Relaxed structures from a DFT study of one Ne atom in amorphous SiBCN with 8% H (modelled as Si28B24N54C8H10)

They can include metastable forms, forms that only their symmetry keeps from distorting, and reference structures, such as a clean host or a free molecule. Many lattices were held, and may come from another functional. Learned potentials proposed many of the starting structures, and made any amorphous part.

A cell of the film with one added Ne (24 B, 8 C, 10 H, 54 N, 1 Ne and 28 Si atoms), relaxed in r2SCAN+rVV10:
125
Lattice="10.9703 0.2068 0.0665 0.2069 11.0566 -0.1775 0.0675 -0.1808 11.4606" pbc="T T T"
Si 3.74 2.143 0.035
B 9.993 6.783 -0.017
H 2.236 0.412 0.102
B 4.81 7.311 0.114
Si 7.475 7.031 0.255
H 7.701 10.567 0.484
N 8.968 4.261 0.581
N 1.979 6.042 0.643
N 6.883 2.055 0.848
Si 3.364 5.003 0.846
N 4.841 5.976 0.889
B 10.239 4.784 1.126
N 10.475 6.229 1.264
Si 7.926 3.245 1.391
N 0.11 3.498 1.54
B 6.084 5.568 1.649
B 0.889 6.045 1.629
N 4.138 2.098 1.71
B 1.419 3.309 2.038
C 7.252 6.521 1.978
Si 5.746 2.32 2.095
N 6.366 4.064 2.171
N 2.781 4.203 2.283
N 8.906 2.525 2.63
H 1.524 1.237 2.741
N 1.871 2.182 2.68
B 10.107 3.369 2.707
B 3.265 2.721 2.831
H 4.323 9.84 2.804
N 1.197 5.81 3.064
H 6.665 4.316 3.156
B 2.595 5.386 3.237
N 4.495 10.677 3.362
C 6.222 1.431 3.645
B 5.944 10.997 3.583
N 10.212 4.312 3.745
Si 7.244 6.716 3.83
Si 8.071 1.718 3.947
B 0.515 4.868 3.953
N 5.546 7.364 4.043
N 3.75 2.975 4.249
N 3.538 5.648 4.32
N 6.645 10.02 4.391
N 8.64 0.181 4.491
N 7.332 5.079 4.503
B 4.724 6.36 4.737
B 3.985 10.587 4.734
Si 8.897 4.396 4.823
H 9.532 0.286 4.976
Si 4.946 2.024 4.951
Si 5.523 8.787 4.987
B 7.922 10.384 5.037
N 1.301 4.325 5.089
N 8.29 2.819 5.257
Si 3.014 4.188 5.275
N 8.18 7.322 5.304
N 3.79 9.275 5.31
H 8.425 8.301 5.414
N 4.03 0.71 5.747
Ne 1.074 7.598 5.838
N 9.852 5.372 5.927
Si 6.462 4.748 6.003
N 5.307 6.021 6.072
C 5.835 2.997 6.207
B 7.298 2.446 6.3
Si 0.206 4.247 6.402
N 8.251 9.946 6.384
H 9.108 10.365 6.742
Si 8.801 6.404 6.764
C 5.75 8.586 6.797
N 10.427 2.998 7.007
N 3.322 4.088 7.006
B 3.668 0.696 7.129
B 5.645 7.054 7.071
Si 3.931 9.079 7.055
C 7.69 4.935 7.431
N 7.87 1.932 7.496
Si 4.686 3.155 7.649
Si 7.037 9.609 7.595
H 0.608 0.98 7.746
Si 8.854 3.34 7.734
N 3.296 10.627 7.704
C 0.954 4.701 8.04
N 4.053 1.632 8.147
B 2.513 4.76 8.066
N 9.648 7.127 8.147
N 3.434 7.909 8.225
N 6.325 0.122 8.321
N 5.55 6.537 8.444
Si 0.161 2.928 8.536
B 7.233 1.246 8.565
B 4.132 6.638 8.634
N 0.907 1.331 8.663
Si 6.577 5.238 8.938
Si 10.99 6.296 8.966
N 7.556 8.863 9.078
Si 4.844 0.371 9.182
C 5.432 3.786 9.228
Si 2.025 0.218 9.349
N 9.549 3.417 9.303
C 3.264 5.468 9.307
Si 9.094 8.252 9.446
N 10.4 9.414 9.454
B 0.783 8.774 9.608
H 10.184 10.401 9.566
N 1.011 7.318 9.709
Si 3.484 8.836 9.733
N 1.924 9.667 9.757
N 4.866 9.859 9.788
N 7.304 1.799 9.902
B 6.048 2.521 9.902
B 4.101 4.28 9.908
Si 8.996 4.579 10.421
N 7.518 5.492 10.356
N 10.344 5.631 10.386
Si 6.403 9.263 10.393
Si 2.317 6.538 10.538
N 5.196 1.463 10.567
N 2.577 0.923 10.861
N 3.628 7.644 10.957
B 6.728 0.993 11.135
N 3.563 3.62 11.094
N 9.048 7.62 11.144
N 7.055 10.589 11.249
N 6.133 7.802 11.284

A cell of the film with one added Ne (24 B, 8 C, 10 H, 54 N, 1 Ne and 28 Si atoms), relaxed in r2SCAN+rVV10:
125
Lattice="10.9703 0.2068 0.0665 0.2069 11.0566 -0.1775 0.0675 -0.1808 11.4606" pbc="T T T"
Si 3.738 2.145 0.033
B 9.993 6.785 -0.019
H 2.233 0.415 0.1
Ne 10.075 1.135 0.051
B 4.809 7.314 0.112
Si 7.475 7.033 0.252
H 7.698 10.567 0.485
N 8.967 4.264 0.58
N 1.979 6.044 0.642
N 6.883 2.057 0.848
Si 3.363 5.005 0.845
N 4.84 5.979 0.887
B 10.238 4.788 1.125
N 10.474 6.233 1.262
Si 7.922 3.25 1.391
N 0.109 3.502 1.54
B 6.082 5.571 1.647
B 0.888 6.048 1.627
N 4.136 2.099 1.708
B 1.417 3.312 2.036
C 7.251 6.523 1.976
Si 5.744 2.321 2.093
N 6.363 4.066 2.17
N 2.779 4.204 2.281
N 8.902 2.532 2.631
H 1.52 1.239 2.736
N 1.868 2.183 2.677
B 10.105 3.374 2.707
B 3.263 2.721 2.829
H 4.322 9.843 2.802
N 1.197 5.813 3.063
H 6.662 4.318 3.155
B 2.595 5.388 3.235
N 4.493 10.679 3.36
C 6.22 1.434 3.644
B 5.943 10.999 3.581
N 10.212 4.317 3.745
Si 7.243 6.718 3.829
Si 8.069 1.722 3.946
B 0.515 4.872 3.953
N 5.545 7.366 4.041
N 3.748 2.975 4.248
N 3.538 5.649 4.318
N 6.644 10.022 4.389
N 8.638 0.185 4.49
N 7.33 5.08 4.501
B 4.723 6.361 4.735
B 3.983 10.588 4.732
Si 8.896 4.398 4.822
Si 4.944 2.026 4.949
H 9.528 0.295 4.977
Si 5.522 8.789 4.985
B 7.921 10.387 5.035
N 1.301 4.33 5.088
N 8.289 2.822 5.257
Si 3.013 4.19 5.274
N 8.179 7.323 5.302
N 3.789 9.277 5.308
H 8.429 8.302 5.409
N 4.029 0.712 5.746
N 9.852 5.374 5.927
Si 6.461 4.75 6.001
N 5.306 6.023 6.07
C 5.833 2.998 6.205
B 7.296 2.448 6.3
Si 0.205 4.25 6.401
N 8.25 9.948 6.381
H 9.107 10.367 6.739
Si 8.8 6.406 6.762
C 5.748 8.588 6.795
N 10.426 3 7.005
N 3.321 4.09 7.004
B 3.668 0.698 7.127
B 5.643 7.056 7.069
Si 3.929 9.081 7.053
C 7.689 4.937 7.429
N 7.869 1.933 7.495
Si 4.685 3.156 7.647
Si 7.036 9.611 7.593
H 0.616 0.985 7.737
Si 8.853 3.342 7.732
N 3.297 10.629 7.703
C 0.953 4.702 8.039
N 4.053 1.634 8.145
B 2.512 4.76 8.065
N 9.648 7.127 8.145
N 3.431 7.91 8.222
N 6.325 0.123 8.32
N 5.548 6.539 8.442
Si 0.16 2.928 8.534
B 7.232 1.248 8.565
B 4.13 6.639 8.633
N 0.908 1.333 8.658
Si 6.575 5.24 8.937
Si 10.989 6.297 8.964
N 7.555 8.865 9.075
Si 4.843 0.372 9.18
C 5.431 3.787 9.227
Si 2.024 0.219 9.347
N 9.549 3.417 9.302
C 3.263 5.469 9.306
Si 9.094 8.252 9.443
N 10.4 9.413 9.446
H 10.185 10.401 9.538
B 0.782 8.775 9.604
N 1.009 7.318 9.708
Si 3.483 8.838 9.731
N 1.922 9.669 9.754
N 4.865 9.86 9.786
N 7.303 1.801 9.902
B 6.047 2.522 9.901
B 4.1 4.282 9.906
Si 8.996 4.58 10.42
N 7.517 5.493 10.354
N 10.343 5.632 10.384
Si 6.403 9.265 10.391
Si 2.316 6.54 10.537
N 5.194 1.465 10.566
N 2.574 0.926 10.859
N 3.627 7.646 10.955
B 6.729 0.994 11.134
N 3.562 3.622 11.093
N 9.047 7.622 11.141
N 7.056 10.591 11.246
N 6.132 7.804 11.282

A cell of the film with one added Ne (24 B, 8 C, 10 H, 54 N, 1 Ne and 28 Si atoms), relaxed in r2SCAN+rVV10:
125
Lattice="10.9703 0.2068 0.0665 0.2069 11.0566 -0.1775 0.0675 -0.1808 11.4606" pbc="T T T"
Si 3.74 2.149 0.033
B 9.994 6.791 -0.016
H 2.237 0.417 0.096
B 4.811 7.318 0.112
Si 7.476 7.038 0.254
H 7.711 10.572 0.47
N 8.968 4.27 0.583
N 1.982 6.049 0.644
N 6.887 2.06 0.85
Si 3.365 5.009 0.846
N 4.842 5.983 0.888
B 10.24 4.793 1.127
N 10.477 6.238 1.265
Si 7.927 3.252 1.392
N 0.111 3.506 1.539
B 6.084 5.574 1.648
B 0.891 6.053 1.629
N 4.139 2.102 1.709
B 1.421 3.316 2.034
C 7.253 6.525 1.978
Si 5.747 2.325 2.094
N 6.367 4.069 2.171
N 2.782 4.207 2.282
N 8.907 2.531 2.63
H 1.521 1.241 2.73
N 1.871 2.184 2.672
B 10.109 3.374 2.707
B 3.265 2.721 2.829
H 4.322 9.846 2.798
N 1.2 5.815 3.065
H 6.665 4.322 3.156
B 2.597 5.388 3.237
N 4.494 10.683 3.356
C 6.221 1.435 3.643
B 5.944 11.001 3.578
N 10.215 4.317 3.746
Si 7.245 6.72 3.831
Si 8.07 1.723 3.944
B 0.517 4.874 3.954
N 5.546 7.365 4.042
N 3.746 2.972 4.25
N 3.541 5.647 4.322
N 6.643 10.021 4.384
N 8.635 0.186 4.487
N 7.332 5.082 4.504
B 4.725 6.361 4.738
B 3.987 10.589 4.728
Si 8.899 4.4 4.823
H 9.52 0.296 4.981
Si 4.946 2.025 4.95
Si 5.522 8.789 4.984
B 7.918 10.388 5.031
N 1.303 4.332 5.091
Ne 0.84 0.288 5.28
N 8.291 2.823 5.255
Si 3.015 4.189 5.276
N 8.18 7.327 5.303
N 3.788 9.276 5.301
H 8.431 8.305 5.409
N 4.038 0.708 5.747
N 9.854 5.378 5.927
Si 6.462 4.753 6.004
N 5.307 6.025 6.073
C 5.835 2.999 6.206
B 7.3 2.45 6.3
Si 0.207 4.254 6.403
N 8.248 9.952 6.379
H 9.104 10.375 6.736
Si 8.802 6.41 6.764
C 5.745 8.594 6.795
N 10.426 3.006 7.009
N 3.321 4.085 7.008
Si 3.921 9.085 7.048
B 3.666 0.691 7.126
B 5.643 7.061 7.07
C 7.691 4.942 7.431
N 7.873 1.94 7.497
Si 4.686 3.152 7.65
Si 7.037 9.614 7.592
H 0.605 0.988 7.747
Si 8.854 3.349 7.735
N 3.27 10.627 7.687
C 0.955 4.707 8.04
N 4.057 1.624 8.148
B 2.514 4.761 8.067
N 9.651 7.133 8.146
N 3.43 7.914 8.221
N 6.336 0.127 8.328
N 5.549 6.545 8.444
Si 0.16 2.934 8.537
B 7.241 1.254 8.568
B 4.131 6.644 8.633
N 0.906 1.338 8.664
Si 6.576 5.246 8.937
Si 10.991 6.302 8.967
N 7.556 8.865 9.074
Si 4.858 0.381 9.189
C 5.432 3.791 9.226
Si 2.027 0.222 9.342
N 9.549 3.425 9.305
C 3.265 5.473 9.306
Si 9.096 8.258 9.445
N 10.401 9.42 9.455
B 0.783 8.78 9.609
H 10.186 10.408 9.563
N 1.011 7.324 9.71
Si 3.483 8.843 9.729
N 1.924 9.673 9.758
N 4.866 9.866 9.78
N 7.309 1.808 9.905
B 6.052 2.53 9.903
B 4.101 4.286 9.907
Si 8.997 4.587 10.423
N 7.517 5.498 10.356
N 10.345 5.638 10.387
Si 6.405 9.269 10.388
Si 2.318 6.545 10.538
N 5.201 1.473 10.569
N 2.581 0.927 10.855
N 3.63 7.651 10.953
B 6.733 1 11.135
N 3.565 3.626 11.094
N 9.048 7.627 11.144
N 7.058 10.596 11.243
N 6.134 7.81 11.284

A cell of the film with one added Ne (24 B, 8 C, 10 H, 54 N, 1 Ne and 28 Si atoms), relaxed in r2SCAN+rVV10:
125
Lattice="10.9703 0.2068 0.0665 0.2069 11.0566 -0.1775 0.0675 -0.1808 11.4606" pbc="T T T"
Si 3.739 2.142 0.035
B 9.993 6.783 -0.014
H 2.235 0.41 0.095
B 4.81 7.312 0.113
Si 7.475 7.031 0.255
H 7.694 10.565 0.489
N 8.969 4.262 0.583
N 1.981 6.043 0.645
Si 3.364 5.002 0.847
N 6.888 2.051 0.854
N 4.841 5.976 0.887
B 10.24 4.786 1.128
N 10.476 6.231 1.267
Si 7.927 3.245 1.395
N 0.111 3.499 1.542
B 6.083 5.567 1.649
B 0.89 6.047 1.631
N 4.139 2.097 1.711
B 1.42 3.309 2.039
C 7.251 6.519 1.979
Si 5.747 2.318 2.097
N 6.366 4.063 2.172
N 2.781 4.202 2.284
N 8.908 2.526 2.634
H 1.523 1.236 2.739
N 1.871 2.18 2.68
B 10.109 3.37 2.71
B 3.265 2.718 2.831
H 4.325 9.84 2.799
N 1.2 5.811 3.067
H 6.664 4.316 3.157
B 2.597 5.384 3.239
N 4.496 10.677 3.357
C 6.223 1.43 3.646
B 5.946 10.995 3.581
N 10.214 4.314 3.748
Si 7.244 6.714 3.833
Si 8.072 1.718 3.949
B 0.517 4.87 3.956
N 5.547 7.36 4.044
N 3.75 2.971 4.25
N 3.54 5.644 4.323
N 6.646 10.017 4.388
N 8.641 0.18 4.493
N 7.332 5.077 4.505
B 4.725 6.357 4.739
B 3.983 10.584 4.728
Si 8.898 4.396 4.825
H 9.53 0.289 4.982
Si 4.946 2.02 4.952
Si 5.522 8.786 4.986
B 7.922 10.382 5.036
N 1.303 4.326 5.092
N 8.291 2.819 5.259
Si 3.015 4.184 5.278
N 8.18 7.321 5.305
N 3.789 9.271 5.302
H 8.431 8.3 5.411
N 4.031 0.705 5.746
N 9.853 5.373 5.93
Si 6.462 4.746 6.005
N 5.307 6.02 6.075
Ne 0.556 8.904 6.063
C 5.835 2.992 6.21
B 7.299 2.444 6.303
Si 0.207 4.248 6.404
N 8.25 9.945 6.383
H 9.106 10.366 6.742
Si 8.801 6.404 6.766
C 5.745 8.589 6.796
N 10.427 2.999 7.008
N 3.321 4.078 7.01
Si 3.919 9.079 7.049
B 3.663 0.684 7.127
B 5.643 7.056 7.072
C 7.69 4.936 7.432
N 7.873 1.933 7.499
Si 7.037 9.607 7.595
H 0.61 0.985 7.743
Si 4.686 3.144 7.652
Si 8.855 3.343 7.735
N 3.265 10.62 7.685
C 0.954 4.701 8.042
N 4.058 1.615 8.149
B 2.514 4.755 8.068
N 9.65 7.126 8.149
N 3.428 7.907 8.221
N 6.339 0.12 8.333
N 5.549 6.539 8.446
Si 0.161 2.927 8.537
B 7.243 1.248 8.572
B 4.13 6.638 8.634
N 0.906 1.333 8.663
Si 6.575 5.239 8.939
Si 10.991 6.295 8.969
N 7.555 8.856 9.076
Si 4.861 0.376 9.193
C 5.431 3.784 9.229
Si 2.027 0.214 9.339
N 9.55 3.418 9.304
C 3.264 5.466 9.308
Si 9.095 8.25 9.447
N 10.399 9.414 9.456
B 0.782 8.774 9.61
H 10.184 10.4 9.57
N 1.01 7.317 9.711
Si 3.482 8.837 9.729
N 1.922 9.667 9.757
N 4.866 9.86 9.779
N 7.309 1.804 9.908
B 6.053 2.524 9.907
B 4.1 4.279 9.909
Si 8.996 4.579 10.423
N 7.517 5.491 10.358
N 10.344 5.631 10.389
Si 6.404 9.262 10.389
Si 2.317 6.538 10.539
N 5.2 1.467 10.572
N 2.582 0.919 10.854
N 3.629 7.645 10.954
B 6.736 0.993 11.139
N 3.561 3.619 11.095
N 9.048 7.62 11.146
N 7.058 10.589 11.245
N 6.133 7.803 11.284

A cell of the film with one added Ne (24 B, 8 C, 10 H, 54 N, 1 Ne and 28 Si atoms), relaxed in r2SCAN+rVV10:
125
Lattice="10.9703 0.2068 0.0665 0.2069 11.0566 -0.1775 0.0675 -0.1808 11.4606" pbc="T T T"
Si 3.764 2.142 0.031
B 10.017 6.781 -0.021
H 2.262 0.41 0.106
B 4.834 7.308 0.112
Si 7.499 7.029 0.251
H 7.732 10.569 0.475
N 8.992 4.259 0.577
N 2.002 6.039 0.639
N 6.902 2.056 0.84
Si 3.388 5 0.843
N 4.864 5.974 0.887
B 10.263 4.783 1.122
N 10.498 6.228 1.26
Si 7.948 3.243 1.386
N 0.134 3.496 1.536
B 6.108 5.566 1.646
B 0.912 6.044 1.624
N 4.161 2.096 1.707
B 1.442 3.307 2.034
C 7.277 6.519 1.975
Si 5.769 2.318 2.091
N 6.39 4.062 2.168
Ne 1.882 9.059 2.214
N 2.803 4.201 2.279
N 8.928 2.523 2.625
H 1.549 1.234 2.735
N 1.893 2.179 2.677
B 10.13 3.367 2.702
B 3.288 2.72 2.827
H 4.349 9.835 2.805
N 1.22 5.809 3.06
H 6.69 4.314 3.153
B 2.618 5.386 3.232
N 4.519 10.674 3.361
C 6.245 1.43 3.641
B 5.968 10.996 3.581
N 10.236 4.311 3.74
Si 7.269 6.716 3.826
Si 8.094 1.717 3.942
B 0.538 4.867 3.949
N 5.57 7.365 4.038
N 3.773 2.976 4.245
N 3.562 5.649 4.314
N 6.669 10.02 4.39
N 8.664 0.181 4.488
N 7.356 5.078 4.499
B 4.748 6.36 4.732
B 4.008 10.586 4.733
Si 8.921 4.395 4.819
Si 4.968 2.025 4.946
H 9.555 0.29 4.974
Si 5.548 8.787 4.985
B 7.947 10.384 5.035
N 1.325 4.326 5.085
N 8.314 2.818 5.252
Si 3.038 4.19 5.27
N 8.206 7.32 5.299
N 3.815 9.277 5.313
H 8.454 8.3 5.408
N 4.053 0.712 5.743
N 9.877 5.37 5.924
Si 6.487 4.748 5.998
N 5.331 6.02 6.066
C 5.859 2.999 6.201
B 7.321 2.446 6.295
Si 0.23 4.245 6.398
N 8.277 9.944 6.381
H 9.135 10.361 6.739
Si 8.826 6.403 6.76
C 5.778 8.582 6.793
N 10.451 2.994 7.004
N 3.346 4.095 7
B 3.697 0.704 7.126
B 5.67 7.05 7.066
Si 3.964 9.076 7.056
C 7.715 4.934 7.427
N 7.891 1.928 7.49
Si 4.71 3.162 7.643
Si 7.062 9.608 7.592
H 0.634 0.976 7.743
Si 8.877 3.336 7.73
N 3.35 10.631 7.717
C 0.977 4.699 8.037
N 4.074 1.645 8.139
B 2.537 4.76 8.062
N 9.674 7.127 8.142
N 3.458 7.907 8.222
N 6.34 0.119 8.309
N 5.573 6.534 8.44
Si 0.184 2.925 8.532
B 7.25 1.242 8.558
B 4.156 6.635 8.631
N 0.932 1.327 8.661
Si 6.601 5.236 8.935
Si 11.014 6.294 8.962
N 7.581 8.865 9.076
Si 4.854 0.362 9.168
C 5.455 3.785 9.225
N 9.573 3.413 9.299
C 3.288 5.466 9.304
Si 2.048 0.218 9.355
Si 9.119 8.251 9.443
N 10.426 9.413 9.452
B 0.808 8.772 9.605
H 10.209 10.4 9.563
N 1.035 7.316 9.706
Si 3.51 8.833 9.733
N 1.949 9.665 9.752
N 4.891 9.854 9.791
N 7.323 1.794 9.894
B 6.067 2.516 9.895
B 4.125 4.279 9.904
Si 9.02 4.576 10.417
N 7.542 5.49 10.352
N 10.368 5.629 10.382
Si 6.427 9.261 10.393
Si 2.341 6.536 10.535
N 5.215 1.456 10.559
N 2.596 0.923 10.865
N 3.651 7.641 10.956
B 6.745 0.99 11.128
N 3.588 3.619 11.091
N 9.072 7.618 11.14
N 7.077 10.588 11.248
N 6.157 7.799 11.281

A cell of the film with one added Ne (24 B, 8 C, 10 H, 54 N, 1 Ne and 28 Si atoms), relaxed in r2SCAN+rVV10:
125
Lattice="10.9703 0.2068 0.0665 0.2069 11.0566 -0.1775 0.0675 -0.1808 11.4606" pbc="T T T"
Si 3.7 2.144 0.026
B 9.953 6.78 -0.028
H 2.196 0.414 0.101
B 4.77 7.31 0.107
Si 7.436 7.03 0.246
H 7.667 10.572 0.471
N 8.929 4.256 0.568
N 1.939 6.041 0.634
N 6.838 2.057 0.835
Si 3.324 5.002 0.838
N 4.801 5.976 0.882
B 10.2 4.778 1.113
N 10.436 6.221 1.249
Si 7.884 3.244 1.38
N 11.039 3.7 1.598
B 6.045 5.568 1.641
B 0.848 6.043 1.617
N 4.097 2.099 1.702
B 1.378 3.308 2.03
C 7.214 6.521 1.97
Si 5.705 2.321 2.086
N 6.327 4.064 2.163
N 2.739 4.203 2.274
N 8.863 2.526 2.622
H 1.485 1.237 2.735
N 1.83 2.182 2.675
B 10.065 3.369 2.699
B 3.224 2.723 2.823
Ne 9.845 8.726 2.8
H 4.286 9.838 2.801
H 6.627 4.317 3.147
N 1.155 5.812 3.053
B 2.553 5.389 3.226
N 4.456 10.677 3.358
C 6.18 1.434 3.637
B 5.905 11 3.578
N 10.171 4.315 3.735
Si 7.204 6.72 3.821
Si 8.028 1.724 3.941
B 0.473 4.871 3.943
N 5.505 7.369 4.033
N 3.71 2.98 4.24
N 3.498 5.653 4.308
N 6.607 10.024 4.388
N 8.597 0.193 4.496
N 7.29 5.082 4.493
B 4.683 6.364 4.726
B 3.945 10.59 4.73
Si 8.856 4.401 4.813
Si 4.904 2.029 4.942
H 9.485 0.306 4.986
Si 5.485 8.79 4.981
B 7.883 10.389 5.036
N 1.261 4.33 5.079
N 8.249 2.826 5.249
Si 2.974 4.194 5.264
N 8.141 7.324 5.293
N 3.752 9.28 5.31
H 8.395 8.302 5.399
N 3.989 0.716 5.739
N 9.813 5.375 5.918
Si 6.422 4.751 5.992
N 5.266 6.023 6.061
C 5.794 3.002 6.196
B 7.255 2.45 6.291
Si 0.166 4.248 6.391
N 8.214 9.945 6.38
H 9.071 10.363 6.739
Si 8.761 6.407 6.755
C 5.714 8.584 6.79
N 10.388 2.997 6.996
N 3.282 4.098 6.994
B 3.634 0.708 7.121
B 5.606 7.053 7.061
Si 3.901 9.079 7.053
C 7.65 4.937 7.421
N 7.826 1.93 7.484
Si 4.646 3.165 7.638
Si 6.998 9.61 7.589
H 0.571 0.978 7.736
Si 8.813 3.338 7.721
N 3.288 10.634 7.714
C 0.913 4.702 8.03
N 4.01 1.649 8.135
B 2.472 4.763 8.056
N 9.61 7.131 8.136
N 3.394 7.91 8.218
N 6.275 0.121 8.305
N 5.509 6.536 8.435
Si 0.12 2.927 8.525
B 7.185 1.244 8.553
B 4.091 6.638 8.626
N 0.868 1.33 8.654
Si 6.537 5.238 8.93
Si 10.949 6.297 8.955
N 7.516 8.867 9.073
Si 4.788 0.364 9.162
C 5.391 3.788 9.22
N 9.508 3.414 9.291
C 3.223 5.468 9.298
Si 1.984 0.221 9.35
Si 9.055 8.253 9.438
N 10.361 9.416 9.449
B 0.743 8.775 9.6
H 10.145 10.402 9.559
N 0.97 7.318 9.7
Si 3.446 8.835 9.728
N 1.885 9.668 9.746
N 4.827 9.856 9.787
N 7.259 1.796 9.889
B 6.003 2.518 9.89
B 4.061 4.282 9.899
N 7.478 5.491 10.348
Si 8.956 4.576 10.41
N 10.302 5.629 10.372
Si 6.362 9.263 10.389
Si 2.276 6.538 10.53
N 5.15 1.458 10.554
N 2.531 0.927 10.86
N 3.587 7.643 10.951
B 6.68 0.992 11.123
N 3.525 3.621 11.086
N 9.009 7.619 11.135
N 7.013 10.59 11.244
N 6.093 7.8 11.276
